Relaxed structures from a DFT study of a Si dangling bond (backed by two Si and one O) near the interface of HfO2/SiO2 on Si(001)

They can include metastable forms and reference structures, such as a clean host or a free molecule. Learned potentials proposed many of the starting structures, and made any amorphous part.

A reaction's end (H6Hf33NO130Si122, net moment 1 μB), relaxed in r2SCAN:
292
Lattice="10.8885 0 0 0 10.8885 0 1.0762 -0.3654 37.9438" pbc="T T T"
O 2.862 2.733 0.12
O 8.328 8.113 0.175
Si 4.042 3.858 0.276
Si 9.469 9.271 0.254
Si 1.6 1.738 0.407
Si 2.012 7.054 0.368
Si 4.111 9.391 0.409
Si 7.209 6.975 0.486
Si 7.519 1.803 0.56
Si 9.19 3.584 0.595
Si 0.251 8.153 1.535
Si 2.835 0.057 1.605
Si 5.682 2.786 1.645
Si 8.493 0.024 1.705
Si 3.038 5.467 1.71
Si 5.642 8.2 1.734
Si 0.111 2.77 1.843
Si 8.317 5.39 1.788
Si 4.279 1.383 2.97
Si 9.793 6.8 2.991
Si 1.539 9.537 2.992
Si 7.043 9.578 3.04
Si 1.57 4.162 3.062
Si 4.353 6.809 3.121
Si 9.793 1.299 3.185
Si 6.935 4.109 3.152
Si 5.639 0.033 4.377
Si 2.937 2.745 4.371
Si 8.359 2.711 4.433
Si 0.225 5.494 4.432
Si 2.923 8.195 4.379
Si 8.413 8.172 4.364
Si 5.654 5.473 4.529
Si 0.266 10.843 4.488
Si 1.616 1.379 5.786
Si 6.991 1.368 5.777
Si 4.259 4.087 5.799
Si 9.744 4.097 5.769
Si 1.579 6.849 5.775
Si 7.067 6.843 5.802
Si 4.295 9.549 5.759
Si 9.744 9.504 5.793
Si 8.371 0.003 7.111
Si 0.223 2.736 7.129
Si 5.645 2.734 7.132
Si 2.92 5.48 7.133
Si 5.671 8.199 7.135
Si 2.962 0.024 7.155
Si 8.403 5.454 7.157
Si 0.215 8.159 7.154
Si 4.325 1.385 8.522
Si 9.725 1.369 8.475
Si 1.571 4.123 8.49
Si 7.008 4.088 8.49
Si 4.304 6.82 8.494
Si 9.752 6.813 8.534
Si 1.581 9.527 8.489
Si 7.037 9.554 8.505
Si 11.066 -0.026 9.808
Si 8.349 2.714 9.845
Si 2.969 2.794 9.827
Si 5.664 5.454 9.85
Si 5.701 0.03 9.867
Si 11.103 5.449 9.878
Si 2.964 8.194 9.855
Si 8.378 8.184 9.871
Si 1.582 1.366 11.042
Si 9.684 4.093 11.186
Si 1.591 6.832 11.207
Si 6.999 6.824 11.218
Si 4.367 9.544 11.207
Si 7.034 1.364 11.289
Si 4.343 4.109 11.262
Si 9.713 9.55 11.259
Si 2.987 0.108 12.39
Si 11.046 2.615 12.359
Si 2.991 5.531 12.568
Si 8.344 5.463 12.556
Si 5.69 8.191 12.615
Si 11.122 8.195 12.562
Si 8.337 -0.04 12.687
Si 5.692 2.743 12.656
Si 1.556 3.986 13.584
Si 1.68 9.635 13.731
Si 4.283 1.342 13.938
Si 9.793 1.33 13.911
Si 9.709 6.857 13.91
Si 7.031 4.136 14.032
Si 4.264 6.941 14.035
Si 7.009 9.48 14.148
Si 10.912 5.125 14.841
Si 2.604 2.53 15.04
Si 0.56 0.2 15.143
Si 8.757 2.983 15.165
Si 3.309 8.824 15.184
Si 5.113 10.425 15.218
Si 5.845 5.769 15.3
Si 8.219 7.851 15.46
O 1.562 1.409 15.618
O 9.914 4.097 15.659
H 1.59 6.802 15.677
O 7.05 6.762 15.793
N 1.241 5.921 16.057
H 2.052 5.313 16.196
O 2.945 3.42 16.386
O 8.223 2.216 16.512
H 5.393 -0.047 16.624
O 11.194 10.268 16.558
O 5.085 5.396 16.709
O 2.467 8.636 16.65
H 0.832 6.134 16.968
O 8.894 8.097 16.959
Si 1.282 9.377 17.51
O 6.463 3.539 17.875
Si 7.855 2.721 17.999
Si 2.573 3.361 17.965
O 10.09 5.931 17.984
O 1.058 3.988 18.128
Si 5.306 4.641 18.11
Si 9.769 7.525 18.199
O 11.229 8.234 18.184
O 2.67 1.866 18.527
O 9.199 3.503 18.52
O 3.819 4.186 18.627
Si 10.48 4.498 18.69
O 1.962 10.242 18.696
O 7.454 1.503 18.959
O 5.935 5.562 19.286
Si 2.066 0.748 19.518
O 9.006 7.74 19.633
O 0.569 1.281 19.884
O 6.665 10.077 19.98
Si 7.532 0.551 20.25
O 10.7 4.779 20.248
O 9.13 0.263 20.433
Si 6.374 5.193 20.806
O 2.937 0.593 20.863
Si 10.391 1.039 21.052
O 7.817 4.534 21.083
Si 9.191 7.998 21.233
Hf 5.989 8.811 21.312
O 5.271 4.163 21.437
O 6.376 6.671 21.5
O 7.076 1.218 21.641
O 10.362 8.962 21.584
O 3.242 5.766 21.66
O 10.029 2.424 21.89
Hf 9.692 4.464 21.858
O 4.137 8.238 21.866
O 9.31 6.588 22.083
O 1.541 7.704 22.148
O 7.85 8.581 22.053
O 2.84 3.15 22.163
Si 3.876 4.374 22.194
O 11.044 0.288 22.333
Si 3.006 7.195 22.367
O 5.383 10.289 22.573
Hf 3.143 1.044 22.784
Hf 0.688 9.241 23.126
O 11.281 4.82 23.151
Hf 7.57 6.652 23.336
O 2.579 9.964 23.28
Hf 6.573 0.86 23.531
O 4.895 1.966 23.577
O 1.585 1.82 23.733
O 3.828 4.61 23.849
O 6.461 5.021 23.815
O 8.85 4.874 23.949
Hf 10.431 1.544 23.961
O 8.405 1.995 23.999
O 3.341 7.22 24.041
O 5.87 7.63 24.033
Hf 4.429 9.208 24.128
Hf 1.836 3.835 24.179
Hf 10.422 6.043 24.737
O 11.456 7.836 24.659
O 10.629 10.607 24.731
O 8.722 7.462 24.787
O 6.214 10.159 24.887
Hf 7.491 3.615 25.014
Hf 5.031 5.933 24.983
O 3.709 0.343 25.05
O 10.993 3.076 25.259
O 6.575 1.682 25.538
O 1.372 5.489 25.468
Hf 4.534 2.205 25.719
O 2.71 3.017 25.899
O 5.577 4.019 25.923
Hf 2.15 7.325 26.012
O 3.709 8.781 26.028
O 6.692 6.279 26.318
O 3.752 6.031 26.505
O 8.595 9.778 26.52
O 9.782 6.003 26.608
Hf 6.81 -0.237 26.757
O 1.448 0.781 26.844
Hf 8.29 7.596 26.786
Hf 10.514 10.426 26.793
O 7.987 3.766 26.902
O 1.274 9.126 26.866
Hf 3.012 10.48 26.906
O 9.916 1.458 27.032
Hf 0.932 2.72 27.164
O 4.685 0.895 27.345
O 6.487 8.824 27.553
Hf 6.503 4.925 27.893
O 9.966 7.954 28.017
O 1.941 6.913 28.069
O 7.258 1.143 28.185
O 10.381 3.921 28.198
O 2.235 3.799 28.317
Hf 8.869 2.502 28.378
O 4.9 3.676 28.45
Hf 3.374 5.478 28.495
O 8.015 6.183 28.546
Hf 9.947 5.861 28.754
O 5.219 6.397 28.843
O 2.765 9.731 28.865
O 10.614 10.341 28.871
Hf 0.828 8.519 28.978
Hf 5.592 1.888 29.206
O 0.918 1.875 29.34
O 7.294 3.48 29.401
Hf 5.758 8.338 29.389
O 5.404 10.497 29.656
O 3.72 1.516 29.889
O 11.064 6.942 30.108
Hf 2.349 2.978 30.201
O 9.273 1.888 30.268
O 2.899 5.119 30.378
O 7.373 8.213 30.365
Hf 3.6 10.373 30.521
Hf 10.893 0.497 30.585
O 9.533 4.675 30.734
O 4.396 8.481 30.884
O 0.913 9.369 30.882
O 5.844 2.511 31.233
Hf 7.922 3.254 31.396
O 1.936 0.867 31.598
O 1.047 3.695 31.651
Si 7.705 8.41 31.936
Si 10.57 4.513 31.956
O 3.496 3.387 32.066
O 7.064 4.936 32.071
Hf 11.159 7.876 32.143
O 9.167 7.848 32.192
O 9.874 0.1 32.272
O 2.389 7.219 32.253
O 7.457 9.958 32.307
Si 4.825 2.604 32.51
Hf 2.509 5.192 32.463
O 7.8 1.712 32.619
O 11.23 5.823 32.618
O 3.196 9.844 32.691
O 6.494 7.596 32.752
Si 8.401 0.253 32.92
O 4.251 1.118 32.868
O 4.717 5.951 32.94
Si 2.735 0.482 32.989
Hf 4.048 7.96 32.959
O 9.748 3.601 33.056
Si 6.367 5.944 33.092
O 5.436 3.317 33.842
O 11.185 8.729 33.927
O 1.915 0.784 34.309
O 2.431 5.208 34.42
O 8.255 0.073 34.541
O 7.177 5.842 34.503
Si 9.972 3.445 34.722
O 3.405 7.625 34.811
O 11.498 2.888 35.056
O 8.774 2.519 35.243
O 9.247 7.474 35.231
O 3.478 2.545 35.314
O 9.63 4.922 35.27
Si 1.947 1.963 35.438
Si 5.106 2.801 35.373
Si 2.432 6.461 35.443
Si 10.743 8.146 35.361
O 6.189 1.571 35.514
Si 8.476 6.067 35.47
Si 7.803 1.248 35.557
O 11.811 6.986 35.718
O 5.436 3.81 36.61
O 10.802 9.23 36.597
O 1.858 1.274 36.901
O 2.862 5.897 36.904
O 7.859 5.998 36.969
O 8.156 0.791 37.054
H 5.835 9.598 37.141
H 10.746 3.639 37.206
O 4.107 7.89 37.87

A reaction's end (H6Hf33NO130Si122, net moment 1 μB), relaxed in r2SCAN:
292
Lattice="10.8885 0 0 0 10.8885 0 1.0762 -0.3654 37.9438" pbc="T T T"
O 2.872 2.723 0.172
O 8.336 8.107 0.217
Si 9.48 9.261 0.231
Si 4.05 3.849 0.265
Si 2.022 7.035 0.336
Si 1.604 1.726 0.401
Si 4.126 9.381 0.391
Si 7.53 1.789 0.532
Si 7.215 6.961 0.47
Si 9.205 3.572 0.579
Si 0.263 8.137 1.522
Si 2.847 0.042 1.597
Si 5.697 2.772 1.638
Si 8.503 0.014 1.694
Si 3.044 5.457 1.704
Si 5.651 8.187 1.728
Si 0.114 2.756 1.846
Si 8.327 5.371 1.779
Si 4.293 1.367 2.952
Si 1.581 4.147 3.047
Si 9.806 6.782 2.97
Si 1.549 9.518 2.976
Si 7.056 9.563 3.021
Si 6.947 4.091 3.141
Si 4.359 6.795 3.106
Si 9.799 1.283 3.177
Si 5.65 0.015 4.367
Si 2.948 2.725 4.361
Si 8.368 2.694 4.432
Si 0.232 5.475 4.423
Si 2.93 8.178 4.374
Si 8.424 8.153 4.351
Si 5.661 5.455 4.518
Si 0.274 10.821 4.477
Si 4.307 9.529 5.744
Si 7 1.345 5.766
Si 1.625 1.357 5.768
Si 4.27 4.066 5.784
Si 9.757 4.077 5.758
Si 1.587 6.826 5.763
Si 7.077 6.822 5.784
Si 9.754 9.481 5.777
Si 2.971 0.002 7.146
Si 8.379 -0.024 7.106
Si 0.235 2.711 7.124
Si 5.655 2.712 7.126
Si 8.413 5.434 7.149
Si 2.928 5.453 7.127
Si 0.223 8.138 7.149
Si 5.681 8.175 7.128
Si 9.735 1.341 8.461
Si 4.335 1.36 8.509
Si 1.583 4.094 8.485
Si 7.02 4.064 8.477
Si 4.314 6.792 8.479
Si 9.762 6.788 8.523
Si 1.591 9.505 8.476
Si 7.045 9.525 8.497
Si 11.075 -0.051 9.813
Si 8.361 2.686 9.843
Si 2.982 2.764 9.836
Si 5.708 0.005 9.868
Si 5.674 5.426 9.851
Si 11.114 5.423 9.881
Si 2.967 8.162 9.851
Si 8.386 8.152 9.878
Si 1.591 1.338 11.047
Si 9.694 4.063 11.184
Si 1.603 6.801 11.208
Si 7.009 6.787 11.222
Si 4.371 9.512 11.194
Si 7.042 1.34 11.282
Si 4.354 4.086 11.265
Si 9.729 9.511 11.258
Si 2.982 0.061 12.418
Si 11.075 2.607 12.398
Si 8.348 5.425 12.595
Si 2.994 5.495 12.591
Si 11.12 8.141 12.586
Si 5.695 8.154 12.635
Si 8.345 -0.065 12.688
Si 5.707 2.714 12.677
Si 1.55 3.996 13.633
Si 1.685 9.568 13.749
Si 4.301 1.296 13.94
Si 9.807 1.297 13.903
Si 9.74 6.783 13.935
Si 7.042 4.09 14.073
Si 4.26 6.904 14.051
Si 7.014 9.462 14.145
Si 11.028 5.176 15.028
Si 2.622 2.509 15.057
Si 0.567 0.154 15.163
Si 8.803 2.939 15.219
Si 3.298 8.766 15.247
Si 5.847 5.748 15.345
Si 5.121 10.389 15.254
Si 8.248 7.828 15.461
O 1.574 1.369 15.569
O 9.942 4.061 15.637
O 7.067 6.748 15.754
N 1.308 5.995 15.965
H 2.172 5.512 16.167
O 2.987 3.354 16.39
O 8.299 2.11 16.528
H 5.419 -0.064 16.646
O 11.207 10.242 16.565
O 5.074 5.432 16.738
H 1.079 6.614 16.727
O 2.536 8.719 16.716
O 8.928 8.11 16.921
O 6.448 3.477 17.6
Si 1.293 9.375 17.562
O 10.045 5.914 17.916
Si 7.843 2.716 17.978
Si 2.559 3.346 17.97
O 1.048 3.955 18.118
Si 5.329 4.556 18.084
Si 9.787 7.495 18.175
O 11.255 8.19 18.152
O 2.636 1.842 18.511
O 9.172 3.533 18.459
O 3.837 4.138 18.607
Si 10.473 4.509 18.652
O 1.9 10.252 18.756
O 7.38 1.624 19.035
O 6.075 5.305 19.282
H 5.464 7.937 19.294
Si 2.015 0.778 19.557
O 9.019 7.744 19.582
O 11.404 1.322 19.878
O 6.592 10.229 20.069
O 10.67 4.798 20.207
Si 7.479 0.654 20.333
O 9.079 0.348 20.448
O 2.868 0.643 20.895
Si 6.387 5.059 20.851
Hf 5.896 8.604 20.934
Si 10.359 1.083 21.072
O 7.829 4.434 21.166
Si 9.152 8.004 21.193
O 5.237 4.083 21.467
O 6.322 6.554 21.486
O 10.306 8.974 21.584
O 7.065 1.346 21.716
O 3.327 5.841 21.658
O 10.047 2.467 21.923
Hf 9.717 4.502 21.87
O 7.74 8.511 21.887
O 9.295 6.598 22.047
O 4.201 8.347 21.993
O 1.592 7.793 22.091
O 2.799 3.211 22.198
Si 3.864 4.411 22.226
O 10.998 0.305 22.337
Si 3.037 7.255 22.383
O 5.001 -0.204 22.668
Hf 3.211 1.044 22.814
Hf 0.665 9.271 23.116
O 11.299 4.873 23.158
Hf 7.54 6.7 23.3
O 2.511 10.02 23.375
Hf 6.452 0.952 23.552
O 4.863 2.186 23.711
O 1.578 1.834 23.775
O 6.458 5.059 23.823
O 3.797 4.686 23.87
O 8.852 4.908 23.947
Hf 10.428 1.573 23.97
O 8.404 2.056 24.048
O 3.324 7.252 24.049
O 5.875 7.644 24.073
Hf 4.465 9.27 24.073
Hf 1.835 3.84 24.181
O 11.445 7.852 24.632
Hf 10.417 6.061 24.741
O 10.604 10.626 24.738
O 8.71 7.483 24.775
O 6.276 10.166 24.808
Hf 7.503 3.655 25.005
Hf 5.031 5.977 24.99
O 3.738 0.429 25.111
O 10.971 3.131 25.272
O 1.359 5.526 25.492
O 6.557 1.695 25.592
Hf 4.527 2.285 25.807
O 2.687 3.072 25.938
O 5.593 4.083 25.952
Hf 2.15 7.365 25.978
O 3.701 8.83 25.989
O 6.686 6.314 26.352
O 3.748 6.076 26.516
O 8.588 9.787 26.533
O 9.749 6.019 26.612
Hf 6.804 -0.207 26.709
Hf 8.276 7.613 26.768
Hf 10.507 10.448 26.777
O 1.436 0.809 26.859
O 7.98 3.775 26.917
O 1.258 9.144 26.859
Hf 3.014 10.509 26.88
O 9.91 1.48 27.031
Hf 0.913 2.749 27.147
O 4.694 0.883 27.401
O 6.449 8.862 27.547
Hf 6.482 4.926 27.885
O 9.956 7.959 28.026
O 1.926 6.936 28.069
O 7.266 1.116 28.201
O 10.363 3.932 28.217
O 2.204 3.829 28.339
Hf 8.849 2.509 28.365
O 4.884 3.629 28.414
Hf 3.341 5.511 28.475
O 7.999 6.179 28.567
Hf 9.926 5.878 28.738
O 5.197 6.396 28.856
O 2.766 9.725 28.851
O 10.605 10.354 28.876
Hf 11.709 8.533 28.958
Hf 5.585 1.852 29.2
O 0.914 1.886 29.37
O 7.267 3.466 29.41
Hf 5.743 8.347 29.369
O 5.388 10.494 29.705
O 3.709 1.511 29.921
O 11.05 6.958 30.119
Hf 2.355 2.988 30.193
O 9.257 1.893 30.277
O 2.916 5.136 30.387
O 7.358 8.227 30.359
Hf 3.566 10.364 30.512
Hf 10.883 0.51 30.573
O 9.512 4.669 30.763
O 4.38 8.468 30.889
O 0.934 9.378 30.878
O 5.84 2.497 31.252
Hf 7.909 3.246 31.376
O 1.929 0.865 31.628
O 1.05 3.713 31.65
Si 7.695 8.426 31.923
Si 10.566 4.515 31.963
O 3.491 3.393 32.082
O 7.066 4.931 32.084
Hf 11.15 7.878 32.102
O 9.157 7.872 32.2
O 9.873 0.096 32.279
O 2.377 7.226 32.264
O 7.442 9.971 32.311
Hf 2.499 5.198 32.436
Si 4.818 2.606 32.514
O 11.217 5.83 32.628
O 7.809 1.728 32.655
O 3.21 9.847 32.716
O 6.495 7.603 32.754
Si 8.401 0.258 32.911
O 4.244 1.14 32.937
O 4.719 5.954 32.949
Hf 4.05 7.963 32.931
Si 2.738 0.481 33
O 9.777 3.593 33.086
Si 6.367 5.951 33.082
O 5.432 3.327 33.852
O 11.198 8.716 33.921
O 1.918 0.777 34.333
O 2.425 5.196 34.416
O 8.26 0.065 34.544
O 7.18 5.848 34.506
Si 9.985 3.442 34.729
O 3.416 7.625 34.819
O 11.506 2.889 35.103
O 8.799 2.512 35.288
O 9.633 4.911 35.303
O 9.259 7.467 35.258
Si 10.761 8.132 35.339
Si 1.953 1.959 35.441
O 3.484 2.542 35.368
Si 5.11 2.799 35.363
Si 2.443 6.457 35.414
Si 7.812 1.244 35.542
O 6.199 1.578 35.537
Si 8.481 6.06 35.455
O 11.829 6.988 35.753
O 5.44 3.805 36.62
O 10.803 9.223 36.593
O 1.861 1.266 36.917
O 2.877 5.878 36.889
O 7.859 5.995 36.968
O 8.15 0.766 37.052
H 5.853 9.588 37.129
H 10.792 3.651 37.213
O 4.12 7.877 37.881

A reaction's end (H6Hf33NO130Si122, net moment 1 μB), relaxed in r2SCAN:
292
Lattice="10.8885 0 0 0 10.8885 0 1.0762 -0.3654 37.9438" pbc="T T T"
O 2.849 2.735 0.123
O 8.311 8.117 0.175
Si 9.457 9.271 0.246
Si 4.03 3.858 0.272
Si 1.587 1.738 0.401
Si 1.998 7.049 0.36
Si 4.096 9.389 0.398
Si 7.196 6.974 0.478
Si 7.507 1.801 0.551
Si 9.176 3.581 0.586
Si 0.236 8.148 1.524
Si 2.819 0.053 1.594
Si 5.669 2.781 1.635
Si 8.478 0.022 1.696
Si 3.023 5.465 1.704
Si 5.626 8.198 1.723
Si 0.095 2.768 1.836
Si 8.301 5.387 1.778
Si 4.263 1.38 2.957
Si 9.776 6.797 2.979
Si 1.521 9.533 2.981
Si 7.026 9.576 3.028
Si 6.918 4.105 3.14
Si 1.553 4.161 3.054
Si 4.336 6.808 3.111
Si 9.776 1.297 3.176
Si 5.619 0.029 4.365
Si 2.92 2.74 4.359
Si 8.338 2.706 4.423
Si 0.203 5.492 4.423
Si 2.903 8.192 4.369
Si 8.394 8.168 4.351
Si 5.636 5.468 4.517
Si 0.247 10.838 4.476
Si 4.274 9.546 5.747
Si 1.595 1.374 5.772
Si 6.969 1.364 5.766
Si 4.24 4.083 5.786
Si 9.72 4.092 5.757
Si 1.557 6.847 5.764
Si 7.048 6.838 5.788
Si 9.723 9.499 5.78
Si 2.939 0.021 7.145
Si 8.347 -0.004 7.099
Si 5.625 2.731 7.125
Si 11.087 2.729 7.114
Si 8.38 5.449 7.149
Si 2.894 5.471 7.117
Si 5.648 8.192 7.12
Si 11.084 8.16 7.148
Si 4.298 1.385 8.512
Si 9.702 1.361 8.46
Si 1.543 4.117 8.477
Si 6.984 4.085 8.488
Si 4.277 6.812 8.472
Si 9.734 6.806 8.52
Si 1.559 9.53 8.486
Si 7.011 9.545 8.492
Si 11.041 -0.02 9.814
Si 8.337 2.708 9.84
Si 2.932 2.788 9.826
Si 5.625 5.45 9.845
Si 2.937 8.178 9.845
Si 5.672 0.023 9.855
Si 11.085 5.445 9.877
Si 8.354 8.168 9.859
Si 1.544 1.378 11.066
Si 9.675 4.084 11.191
Si 1.574 6.821 11.214
Si 6.972 6.811 11.206
Si 4.34 9.528 11.192
Si 9.694 9.527 11.246
Si 7.008 1.358 11.267
Si 4.279 4.124 11.261
Si 2.937 0.07 12.393
Si 11.055 2.663 12.437
Si 5.639 2.734 12.616
Si 2.948 5.539 12.63
Si 8.314 5.45 12.565
Si 5.674 8.173 12.621
Si 11.097 8.173 12.572
Si 8.314 -0.052 12.664
Si 1.511 4.058 13.738
Si 1.639 9.607 13.764
Si 4.261 1.313 13.893
Si 9.758 1.311 13.895
Si 9.707 6.819 13.912
Si 6.959 4.109 14.002
Si 4.236 6.961 14.07
Si 6.997 9.486 14.138
Si 10.827 5.139 15.045
Si 2.617 2.501 15.053
Si 8.635 2.902 15.149
Si 0.518 0.198 15.168
Si 3.283 8.828 15.231
Si 5.102 10.433 15.211
Si 5.838 5.772 15.3
Si 8.232 7.846 15.449
O 1.54 1.399 15.602
O 9.726 4.043 15.623
O 7.056 6.759 15.756
H 2.662 5.335 16.31
O 3.095 3.271 16.413
O 8.143 2.119 16.5
N 2.475 6.31 16.499
H 5.386 0.001 16.603
O 11.138 10.31 16.597
O 5.142 5.385 16.728
O 2.575 8.958 16.739
H 1.544 6.382 16.889
O 8.916 8.067 16.941
H 3.125 6.605 17.215
Si 1.26 9.454 17.556
O 6.496 3.527 17.883
O 10.116 5.889 17.944
Si 7.871 2.682 17.992
Si 2.619 3.33 17.962
O 1.09 3.921 18.065
Si 5.339 4.617 18.126
O 11.273 8.212 18.13
Si 9.828 7.479 18.156
O 9.24 3.45 18.454
O 2.711 1.851 18.577
O 3.85 4.173 18.635
Si 10.524 4.457 18.623
O 1.815 10.28 18.826
O 7.458 1.499 18.985
O 5.96 5.551 19.296
Si 2.052 0.793 19.59
O 9.076 7.713 19.605
O 0.594 1.416 19.965
O 6.699 10.069 19.994
O 10.726 4.714 20.196
Si 7.562 0.545 20.268
O 9.167 0.285 20.43
Si 6.398 5.186 20.815
O 2.942 0.6 20.916
Si 10.398 1.077 21.088
O 7.846 4.54 21.092
Si 9.235 7.991 21.203
Hf 6.016 8.808 21.327
O 5.295 4.157 21.45
O 6.39 6.666 21.503
O 10.392 8.967 21.569
O 7.113 1.201 21.667
O 3.27 5.768 21.667
Hf 9.74 4.483 21.829
O 4.156 8.245 21.874
O 10.016 2.439 21.952
O 7.888 8.564 22.029
O 9.354 6.588 22.072
O 2.858 3.157 22.191
Si 3.901 4.376 22.207
O 1.56 7.703 22.156
O 11.042 0.297 22.355
Si 3.026 7.197 22.37
O 5.409 10.287 22.586
Hf 3.156 1.051 22.828
O 11.31 4.835 23.146
Hf 0.7 9.246 23.125
Hf 7.603 6.646 23.32
O 2.592 9.962 23.302
Hf 6.588 0.861 23.552
O 4.92 1.979 23.596
O 1.59 1.828 23.753
O 6.484 5.027 23.819
O 3.851 4.62 23.861
O 8.874 4.876 23.948
Hf 10.436 1.551 23.987
O 8.411 1.987 24.032
O 3.363 7.223 24.046
O 5.899 7.635 24.023
Hf 4.449 9.205 24.128
Hf 1.855 3.844 24.183
Hf 10.44 6.044 24.737
O 11.471 7.839 24.66
O 10.641 10.603 24.741
O 8.738 7.462 24.784
O 6.224 10.16 24.903
Hf 7.513 3.622 25.015
Hf 5.056 5.945 24.983
O 3.721 0.36 25.056
O 11.003 3.099 25.268
O 1.391 5.496 25.473
O 6.586 1.684 25.565
Hf 4.554 2.219 25.738
O 2.725 3.024 25.908
O 5.6 4.031 25.928
Hf 2.167 7.331 26.01
O 3.726 8.789 26.03
O 6.706 6.289 26.324
O 3.772 6.04 26.507
O 8.604 9.778 26.525
O 9.795 6.006 26.61
Hf 6.821 -0.235 26.768
O 1.457 0.786 26.846
Hf 8.304 7.598 26.782
Hf 10.524 10.426 26.794
O 8.004 3.771 26.907
O 1.288 9.13 26.868
Hf 3.023 10.487 26.904
O 9.925 1.462 27.026
Hf 0.944 2.726 27.163
O 4.695 0.895 27.357
O 6.497 8.824 27.56
Hf 6.514 4.926 27.89
O 9.981 7.958 28.017
O 1.955 6.917 28.07
O 7.272 1.14 28.201
O 10.393 3.924 28.204
O 2.244 3.803 28.321
Hf 8.88 2.504 28.377
O 4.91 3.67 28.44
Hf 3.383 5.481 28.49
O 8.027 6.185 28.546
Hf 9.958 5.864 28.751
O 5.229 6.393 28.849
O 2.775 9.735 28.865
O 10.623 10.345 28.875
Hf 0.84 8.522 28.977
Hf 5.601 1.888 29.208
O 0.927 1.877 29.343
O 7.302 3.481 29.401
Hf 5.765 8.335 29.389
O 5.412 10.496 29.663
O 3.729 1.518 29.896
O 11.074 6.946 30.11
Hf 2.357 2.98 30.201
O 9.283 1.894 30.272
O 2.913 5.121 30.378
O 7.38 8.209 30.366
Hf 3.607 10.374 30.52
Hf 10.901 0.501 30.585
O 9.536 4.68 30.735
O 4.401 8.48 30.886
O 0.924 9.372 30.884
O 5.849 2.516 31.236
Hf 7.929 3.257 31.393
O 1.943 0.869 31.601
O 1.052 3.701 31.648
Si 7.709 8.411 31.935
Si 10.574 4.517 31.954
O 3.498 3.388 32.07
O 7.068 4.939 32.067
Hf 11.163 7.879 32.137
O 9.17 7.85 32.195
O 9.878 0.1 32.271
O 2.392 7.222 32.254
O 7.46 9.959 32.303
Si 4.828 2.608 32.51
Hf 2.512 5.195 32.456
O 7.805 1.714 32.618
O 11.233 5.826 32.62
O 3.206 9.846 32.696
O 6.497 7.598 32.753
Si 8.404 0.254 32.914
O 4.258 1.123 32.878
O 4.719 5.952 32.937
Si 2.743 0.484 32.989
Hf 4.052 7.962 32.957
O 9.752 3.603 33.055
Si 6.369 5.945 33.086
O 5.437 3.324 33.843
O 11.188 8.73 33.925
O 1.916 0.785 34.307
O 2.432 5.206 34.416
O 8.254 0.073 34.537
O 7.177 5.839 34.499
Si 9.972 3.446 34.718
O 3.407 7.623 34.811
O 11.498 2.891 35.055
O 8.776 2.518 35.243
O 9.247 7.472 35.23
O 3.477 2.545 35.317
O 9.629 4.921 35.271
Si 1.945 1.964 35.433
Si 5.104 2.803 35.37
Si 2.432 6.459 35.435
Si 10.744 8.145 35.354
Si 7.801 1.248 35.549
O 6.188 1.574 35.513
Si 8.475 6.066 35.463
O 11.812 6.987 35.719
O 5.43 3.811 36.611
O 10.795 9.229 36.593
O 1.849 1.275 36.896
O 2.856 5.888 36.898
O 8.149 0.786 37.047
O 7.852 5.997 36.962
H 5.82 9.595 37.13
H 10.737 3.637 37.2
O 4.09 7.888 37.865
